Relaxed structures from a DFT study of the aqueous equilibrium [Bi(OH)2(H2O)4]⁺ ⇌ [Bi(OH)3(H2O)] + 2 H2O + H⁺

They can include metastable forms and fragments. Learned potentials proposed many of the starting structures.

A dissolved species (1 Bi, 6 H and 4 O atoms, charge +1, singlet), relaxed in B3LYP-D4 in a continuum of water:
11
pbc="F F F"
Bi 0.211 -0.586 -0.3
O -0.708 1.237 -0.851
O -2.047 -1.464 0.264
O 0.192 0.212 1.658
O 2.342 0.638 -0.725
H -0.918 1.233 -1.8
H 3.121 0.177 -0.368
H 0.602 -0.413 2.28
H -2.608 -0.779 0.669
H -2.54 -1.773 -0.516
H 2.351 1.519 -0.311

A dissolved species (1 Bi, 8 H and 5 O atoms, charge +1, singlet), relaxed in B3LYP-D4 in a continuum of water:
14
pbc="F F F"
Bi -0.432 0.522 0.355
O -0.328 -0.266 2.747
O -0.014 1.462 -1.902
O 0.936 -1.034 -0.122
O -1.7 -1.029 -1.51
O 1.127 1.859 0.979
H -1.25 -1.886 -1.587
H -0.29 0.83 -2.588
H -0.743 -1.136 2.879
H 1.785 -0.871 0.323
H 1.999 1.535 0.699
H 0.591 -0.373 3.047
H -2.608 -1.25 -1.248
H 0.928 1.637 -2.07

A dissolved species (1 Bi, 4 H and 3 O atoms, charge +1, singlet), relaxed in B3LYP-D4 in a continuum of water:
8
pbc="F F F"
Bi 0.829 -0.758 0.304
O 1.326 1.284 0.349
O -0.379 -0.311 1.965
O -0.969 -0.193 -1.147
H -0.768 -1.12 2.339
H -0.741 0.532 -1.759
H 1.974 1.499 -0.345
H -1.271 -0.932 -1.707

A dissolved species (1 Bi, 6 H and 4 O atoms, charge +1, singlet), relaxed in B3LYP-D4 in a continuum of water:
11
pbc="F F F"
Bi 0.125 -0.508 -0.464
O -0.779 1.391 -0.667
O -2.178 -1.303 0.045
O 0.348 0.02 1.573
O 2.252 0.704 -0.948
H -1.07 1.531 -1.584
H 3.041 0.199 -0.684
H 0.786 -0.7 2.057
H -2.194 -2.175 0.477
H -2.64 -0.704 0.658
H 2.31 1.545 -0.463

A dissolved species (1 Bi, 8 H and 5 O atoms, charge +1, singlet), relaxed in B3LYP-D4 in a continuum of water:
14
pbc="F F F"
Bi -0.223 0.147 0.568
O -2.225 0.885 0.417
O -1.314 -1.907 1.579
O 2.394 0.003 -0.285
O -0.521 -0.892 -1.258
O 0.32 2.166 -0.785
H -0.674 -2.622 1.738
H -2.644 0.583 -0.407
H -0.262 2.913 -0.565
H 2.478 -0.043 -1.251
H 0.334 -1.195 -1.608
H 2.81 -0.812 0.037
H -1.699 -1.714 2.452
H 1.226 2.486 -0.631

A dissolved species (1 Bi, 10 H and 6 O atoms, charge +1, singlet), relaxed in B3LYP-D4 in a continuum of water:
17
pbc="F F F"
Bi 0.1 0.341 -0.191
O -2.366 -1.175 -0.84
O 2.279 -1.309 -0.693
O 1.06 2.49 -1.161
O 1.377 0.83 1.449
O -0.55 -1.653 1.138
O -1.442 1.451 0.811
H -2.457 -1.658 -1.677
H -3.2 -0.692 -0.734
H 2.433 -1.928 0.038
H 2.104 -1.877 -1.461
H 1.166 3.172 -0.476
H 0.482 2.892 -1.832
H 2.258 0.444 1.311
H -0.765 -1.429 2.06
H -1.406 -1.849 0.701
H -1.071 1.952 1.556

A dissolved species (1 Bi, 10 H and 6 O atoms, charge +1, singlet), relaxed in B3LYP-D4 in a continuum of water:
17
pbc="F F F"
Bi 0.13 0.638 0.176
O -0.031 1.944 -1.964
O -1.295 -0.815 -1.781
O 1.68 2.083 0.555
O -0.922 -2.058 0.662
O 0.962 -0.281 2.38
O 1.696 -0.471 -0.72
H -1.6 -2.127 1.353
H 1.134 0.422 3.029
H 0.032 2.903 -1.817
H -1.414 -1.512 -1.105
H 1.33 -1.252 -1.168
H 1.325 2.805 1.098
H -0.875 1.805 -2.427
H -2.185 -0.461 -1.937
H 0.312 -0.87 2.799
H -0.28 -2.755 0.869

A dissolved species (1 Bi, 6 H and 4 O atoms, charge +1, singlet), relaxed in B3LYP-D4 in a continuum of water:
11
pbc="F F F"
Bi 0.113 -0.505 -0.465
O -0.743 1.418 -0.652
O -2.207 -1.251 0.055
O 0.358 0.005 1.575
O 2.261 0.654 -0.964
H -1.038 1.571 -1.566
H 3.04 0.156 -0.659
H 0.772 -0.732 2.055
H -2.245 -2.152 0.422
H -2.63 -0.683 0.722
H 2.319 1.519 -0.522

A dissolved species with 12 outer waters (1 Bi, 32 H and 17 O atoms, charge +1, singlet), relaxed in B3LYP-D4 in a continuum of water:
50
pbc="F F F"
Bi -0.568 1.017 -1.046
O -0.816 0.692 1.374
O -0.186 1.284 -3.446
O 0.589 -0.805 -1.042
O -2.293 -0.821 -1.922
O 1.319 2.126 -0.751
H -2.084 -1.626 -1.391
H -0.388 0.432 -3.922
H -1.15 -0.211 1.626
H 1.375 -0.676 -0.465
H 1.971 1.518 -0.343
H 0.016 0.851 1.899
H -3.204 -0.531 -1.67
H 0.764 1.526 -3.597
O 1.065 -2.423 -3.123
H 1.98 -2.355 -3.434
H 0.981 -1.783 -2.362
O 1.471 1.315 2.645
H 1.473 2.264 2.373
H 1.56 1.287 3.63
O -4.744 0.154 -1.215
H -5.506 -0.298 -1.611
H -4.896 0.093 -0.258
O -0.055 -4.72 -2.09
H 0.403 -3.973 -2.547
H -0.677 -5.072 -2.745
O 2.31 2.292 -3.261
H 2.05 2.287 -2.299
H 3.07 1.694 -3.322
O 1.724 1.233 5.36
H 1.679 0.33 5.71
H 0.956 1.705 5.763
O 2.694 0.011 0.614
H 2.378 0.4 1.467
H 3.626 -0.218 0.741
O -1.018 -1.092 -4.387
H -0.262 -1.649 -4.091
H -1.618 -1.09 -3.608
O -1.726 -1.771 2.042
H -2.684 -1.79 2.186
H -1.578 -2.283 1.21
O -1.119 -2.774 -0.401
H -0.392 -2.117 -0.567
H -0.851 -3.577 -0.903
O 1.2 3.751 1.397
H 1.944 4.371 1.361
H 1.24 3.242 0.542
O -0.394 2.688 6.364
H -0.371 2.812 7.326
H -1.258 2.28 6.193

A dissolved species with 12 outer waters (1 Bi, 32 H and 17 O atoms, charge +1, singlet), relaxed in B3LYP-D4 in a continuum of water:
50
pbc="F F F"
Bi -0.233 0.958 0.987
O -0.609 0.013 3.198
O 0.733 1.996 -0.99
O 0.54 -0.966 0.358
O -2.025 -0.003 -0.786
O 1.725 1.38 1.869
H -2.105 -0.978 -0.682
H 0.42 1.521 -1.806
H -1.307 -0.698 3.28
H 1.213 -1.258 0.996
H 2.402 1.391 1.16
H 0.245 -0.35 3.545
H -2.879 0.351 -1.145
H 1.724 1.928 -0.954
O -2.52 -3.958 1.858
H -1.902 -4.647 2.144
H -2.114 -3.562 1.042
O 2.003 -0.466 3.788
H 2.062 0.208 3.055
H 2.388 -1.277 3.423
O -4.129 1.099 -2.097
H -4.921 0.551 -2.204
H -3.687 1.091 -2.982
O -1.501 -2.645 -0.259
H -0.702 -2.143 0.044
H -1.211 -3.094 -1.088
O -2.657 1.01 -4.439
H -1.772 0.828 -4.046
H -2.564 1.863 -4.889
O -2.528 -1.812 3.532
H -2.535 -2.604 2.933
H -3.405 -1.411 3.437
O 1.317 -1.563 -2.169
H 1.124 -1.32 -1.224
H 2.282 -1.586 -2.252
O 1.897 4.01 2.44
H 1.804 3.026 2.315
H 2.216 4.124 3.348
O -0.402 0.479 -2.916
H -1.014 0.235 -2.175
H 0.254 -0.253 -2.917
O -0.449 -3.611 -2.636
H -0.034 -4.484 -2.58
H 0.292 -2.965 -2.547
O 3.751 4.422 0.463
H 4.619 4.613 0.85
H 3.131 4.352 1.233
O 3.352 1.889 -0.418
H 3.627 2.809 -0.166
H 4.082 1.508 -0.928

A dissolved species with 12 outer waters (1 Bi, 34 H and 18 O atoms, charge +1, singlet), relaxed in B3LYP-D4 in a continuum of water:
53
pbc="F F F"
Bi 0.715 -0.382 -0.045
O -0.804 -0.477 -2.232
O 2.888 -2.199 -0.399
O 1.758 1.373 -1.367
O 1.867 0.411 1.661
O -0.624 -2.089 1.297
O -0.791 1.073 0.608
H -0.608 0.384 -2.665
H -1.771 -0.428 -2.029
H 2.376 -2.994 -0.089
H 3.203 -2.402 -1.293
H 2.067 2.071 -0.731
H 1.072 1.782 -1.965
H 2.657 -0.148 1.834
H -0.404 -2.055 2.266
H -1.552 -1.743 1.221
H -0.477 1.54 1.399
O 1.36 -4.092 0.779
H 0.529 -3.579 0.808
H 1.751 -3.937 1.675
O 0.1 -1.951 3.898
H 0.213 -0.972 4.038
H -0.519 -2.256 4.578
O 2.637 2.808 0.745
H 2.376 1.966 1.214
H 2.042 3.49 1.091
O -0.25 2.151 -2.941
H -0.228 2.683 -3.771
H -1.009 2.467 -2.398
O 2.418 -3.365 3.232
H 3.04 -2.684 2.893
H 1.64 -2.858 3.555
O -3.447 -0.044 -1.611
H -4.126 -0.133 -2.319
H -3.263 0.917 -1.513
O -0.102 3.552 -5.307
H 0.215 4.462 -5.195
H -0.959 3.647 -5.752
O 3.991 -1.427 1.955
H 4.94 -1.246 2.023
H 3.828 -1.724 1.028
O 0.482 0.708 3.903
H 1.035 0.649 3.07
H 1.076 1.062 4.582
O -2.281 2.44 -1.126
H -2.656 3.24 -0.728
H -1.723 2.009 -0.417
O -2.896 -0.621 1.067
H -3.277 -0.608 0.163
H -2.21 0.09 1.012
O -5.353 -0.41 -3.584
H -4.962 -0.472 -4.47
H -5.986 0.323 -3.651

A dissolved species with 12 outer waters (1 Bi, 34 H and 18 O atoms, charge +1, singlet), relaxed in B3LYP-D4 in a continuum of water:
53
pbc="F F F"
Bi -0.121 0.344 -0.142
O -2.09 -0.309 -1.998
O 1.905 -1.511 -0.459
O 0.98 2.587 -0.408
O 0.612 0.569 1.908
O -1.147 -1.749 0.628
O -1.87 1.46 0.593
H -1.669 -0.975 -2.595
H -2.752 -0.805 -1.47
H 2.256 -1.8 0.419
H 1.394 -2.283 -0.792
H 0.791 3.059 0.441
H 0.521 3.087 -1.143
H 1.602 0.555 1.932
H -0.907 -1.91 1.575
H -2.139 -1.75 0.518
H -1.574 2.131 1.229
O 3.386 0.522 2.04
H 3.573 0.88 1.138
H 3.411 -0.452 1.968
O 0.329 3.249 2.156
H 0.447 2.266 2.247
H 0.974 3.65 2.758
O 0.142 -1.785 2.992
H 0.288 -0.825 2.734
H -0.18 -1.784 3.906
O -3.701 -1.565 -0.066
H -4.346 -2.288 -0.052
H -4.096 -0.808 0.446
O 0.054 -3.411 -1.2
H 0.08 -4.359 -1.001
H -0.482 -2.988 -0.489
O -2.686 2.409 -1.836
H -2.479 2.237 -0.884
H -2.572 1.509 -2.206
O 2.713 -2.241 2.057
H 1.844 -2.238 2.522
H 3.104 -3.114 2.214
O -0.365 3.696 -2.433
H -1.254 3.28 -2.272
H -0.517 4.653 -2.395
O -4.346 0.692 1.217
H -3.413 1.006 1.047
H -4.414 0.597 2.179
O 3.707 -0.396 -2.163
H 3.043 -0.872 -1.603
H 3.253 -0.222 -3.002
O 3.673 1.755 -0.412
H 2.759 2.106 -0.477
H 3.721 1.052 -1.101
O -0.862 -2.243 -3.508
H -0.486 -2.747 -2.747
H -0.094 -1.924 -4.006

A dissolved species with 12 outer waters (1 Bi, 36 H and 19 O atoms, charge +1, singlet), relaxed in B3LYP-D4 in a continuum of water:
56
pbc="F F F"
Bi 0.173 0.05 0.33
O -1.865 -1.209 -1.012
O 1.946 -2.02 0.63
O 1.389 1.999 -0.805
O 1.13 0.926 2.09
O -0.878 -1.48 1.861
O -1.51 1.403 0.767
H -1.999 -0.685 -1.847
H -2.633 -0.974 -0.439
H 1.344 -2.797 0.674
H 2.426 -2.082 -0.237
H 1.749 2.6 -0.104
H 0.846 2.549 -1.426
H 1.744 0.277 2.499
H -0.525 -1.422 2.795
H -0.675 -2.406 1.564
H -1.303 1.991 1.512
O -2.258 0.35 -3.178
H -2.423 1.162 -2.648
H -1.395 0.519 -3.618
O 0.113 -1.327 4.355
H -0.107 -0.376 4.484
H 1.059 -1.327 4.089
O 0.265 1.055 -4.199
H 0.163 1.942 -3.778
H 0.322 1.223 -5.152
O -1.428 -3.843 -1.448
H -1.671 -2.887 -1.336
H -2.27 -4.322 -1.472
O 2.322 3.204 1.431
H 1.801 3.945 1.775
H 1.893 2.382 1.805
O -0.147 3.266 -2.635
H -0.044 4.207 -2.841
H -1.053 3.155 -2.244
O -2.445 2.535 -1.457
H -2.134 2.17 -0.578
H -3.222 3.082 -1.272
O 3.181 -2.054 -1.78
H 2.929 -1.184 -2.19
H 2.794 -2.729 -2.358
O -3.74 -0.111 0.711
H -3.836 -0.622 1.528
H -2.972 0.497 0.875
O 2.584 0.401 -2.752
H 1.824 0.512 -3.365
H 2.333 0.968 -1.99
O -0.076 -3.874 0.874
H -0.105 -4.71 1.363
H -0.586 -4.011 0.032
O 2.627 -1.237 3.123
H 2.554 -1.625 2.217
H 3.564 -1.269 3.366
O -0.47 1.415 4.185
H -1.383 1.488 3.866
H 0.08 1.309 3.36

A dissolved species with 12 outer waters (1 Bi, 36 H and 19 O atoms, charge +1, singlet), relaxed in B3LYP-D4 in a continuum of water:
56
pbc="F F F"
Bi 0.289 0.151 0.3
O -1.712 -0.686 -1.382
O 2.34 -1.661 -0.272
O 1.681 2.059 -0.477
O 1.315 0.573 2.198
O -0.68 -1.667 1.645
O -1.301 1.545 0.88
H -1.686 -1.669 -1.497
H -2.531 -0.459 -0.884
H 1.844 -2.497 -0.122
H 2.392 -1.543 -1.256
H 2.554 1.956 -0.022
H 1.823 1.918 -1.448
H 2.218 0.905 2.007
H -0.362 -1.599 2.587
H -1.679 -1.749 1.655
H -1.104 1.952 1.752
O -1.034 1.4 -3.058
H -1.305 2.129 -2.453
H -1.283 0.587 -2.56
O -3.329 -1.951 1.55
H -3.758 -1.951 2.419
H -3.624 -1.118 1.111
O 0.517 -1.191 3.997
H 1.18 -1.863 4.213
H 0.986 -0.522 3.423
O -4.558 2.497 -1.342
H -4.719 2.236 -2.261
H -3.635 2.849 -1.335
O -1.9 3.189 -1.126
H -1.552 4.084 -0.994
H -1.628 2.657 -0.323
O 0.511 -3.678 0.234
H 0.057 -3.07 0.868
H 0.65 -4.511 0.709
O -3.645 0.413 0.272
H -4.119 1.065 -0.292
H -2.832 0.891 0.592
O 1.634 1.424 -3.101
H 0.634 1.438 -3.154
H 1.954 1.988 -3.82
O 3.788 1.529 1.151
H 4.442 2.148 1.508
H 4.259 0.667 1.011
O -1.482 -3.39 -1.656
H -0.737 -3.605 -1.045
H -1.176 -3.654 -2.536
O 2.528 -1.155 -2.932
H 2.194 -0.233 -3.061
H 1.97 -1.709 -3.499
O 4.733 -0.982 0.801
H 3.894 -1.328 0.401
H 5.412 -1.113 0.123
O -0.223 2.458 3.343
H 0.419 1.768 3.022
H -0.627 2.076 4.137
